Relaxed crystal structures

NaFe2O3 (Cm), relaxed in r2SCAN+U:
{"group": "Cm", "cell": {"a": 5.319, "b": 3.036, "c": 7.79, "beta": 90.25}, "sites": [["Na", "2a", 0, 0, 0], ["Fe", "2a", 0.3303, 0, 0.3282], ["Fe", "2a", 0.656, 0, 0.6659], ["O", "2a", 0.3353, 0, 0.7954], ["O", "2a", 0.6702, 0, 0.2032], ["O", "2a", 0.986, 0, 0.5018]]}

Na3Fe4O8 (C2/m), relaxed in r2SCAN+U:
{"group": "C2/m", "cell": {"a": 10.484, "b": 5.936, "c": 6.398, "beta": 122.38}, "sites": [["Na", "2d", 0, 0.5, 0.5], ["Na", "4f", 0.25, 0.25, 0.5], ["Fe", "2a", 0, 0, 0], ["Fe", "2b", 0, 0.5, 0], ["Fe", "4e", 0.25, 0.25, 0], ["O", "4i", 0.2307, 0, 0.1995], ["O", "4i", 0.7341, 0, 0.1969], ["O", "8j", 0.9861, 0.2665, 0.1902]]}

Na4Fe5O10 (P-1), relaxed in r2SCAN+U:
{"group": "P-1", "cell": {"a": 5.173, "b": 7.911, "c": 6.424, "alpha": 69.18, "beta": 105.76, "gamma": 71.93}, "sites": [["Na", "2i", 0.4016, 0.1883, 0.5008], ["Na", "2i", 0.8051, 0.3852, 0.4998], ["Fe", "1a", 0, 0, 0], ["Fe", "2i", 0.4023, 0.2016, -0.0012], ["Fe", "2i", 0.8054, 0.3977, 0.0049], ["O", "2i", 0.1779, 0.1224, 0.1903], ["O", "2i", 0.7722, 0.9158, 0.1925], ["O", "2i", 0.3796, 0.7192, 0.2016], ["O", "2i", 0.5606, 0.3219, 0.1898], ["O", "2i", 0.9814, 0.514, 0.2078]]}

NaFeO2 (P63/mmc), relaxed in r2SCAN+U:
{"group": "P6_3/mmc", "cell": {"a": 3.025, "c": 21.509}, "sites": [["Na", "2a", 0, 0, 0], ["Na", "2c", "1/3", "2/3", 0.25], ["Fe", "4f", "2/3", "1/3", 0.1244], ["O", "4f", "1/3", "2/3", 0.0738], ["O", "4e", 0, 0, 0.175]]}

NaFeO2 (P63mc), relaxed in r2SCAN+U:
{"group": "P6_3mc", "cell": {"a": 3.013, "c": 10.912}, "sites": [["Na", "2b", "2/3", "1/3", 0.2423], ["Fe", "2b", "1/3", "2/3", -0.0022], ["O", "2a", 0, 0, 0.0985], ["O", "2b", "1/3", "2/3", 0.3969]]}

NaFeO2 (P63mc), relaxed in r2SCAN+U:
{"group": "P6_3mc", "cell": {"a": 3.021, "c": 21.608}, "sites": [["Na", "2a", 0, 0, 0.1233], ["Na", "2b", "1/3", "2/3", 0.3755], ["Fe", "2b", "1/3", "2/3", -0.0004], ["Fe", "2a", 0, 0, 0.252], ["O", "2b", "2/3", "1/3", 0.0503], ["O", "2b", "1/3", "2/3", 0.2009], ["O", "2b", "2/3", "1/3", 0.3025], ["O", "2a", 0, 0, 0.4494]]}

NaFeO2 (R-3m), relaxed in HSE06:
{"group": "R-3m", "cell": {"a": 3.018, "c": 16.106}, "sites": [["Na", "3a", 0, 0, 0], ["Fe", "3b", 0, 0, 0.5], ["O", "6c", 0, 0, 0.2338]]}

Na3Fe2CrO6 (C2/m), relaxed in r2SCAN+U:
{"group": "C2/m", "cell": {"a": 15.639, "b": 3.014, "c": 5.602, "beta": 108.11}, "sites": [["Na", "2d", 0, 0.5, 0.5], ["Na", "4i", 0.8343, 0, 0.5007], ["Cr", "2a", 0, 0, 0], ["Fe", "4i", 0.334, 0, -0.0006], ["O", "4i", 0.913, 0, 0.2012], ["O", "4i", 0.2449, 0, 0.205], ["O", "4i", 0.5758, 0, 0.1983]]}
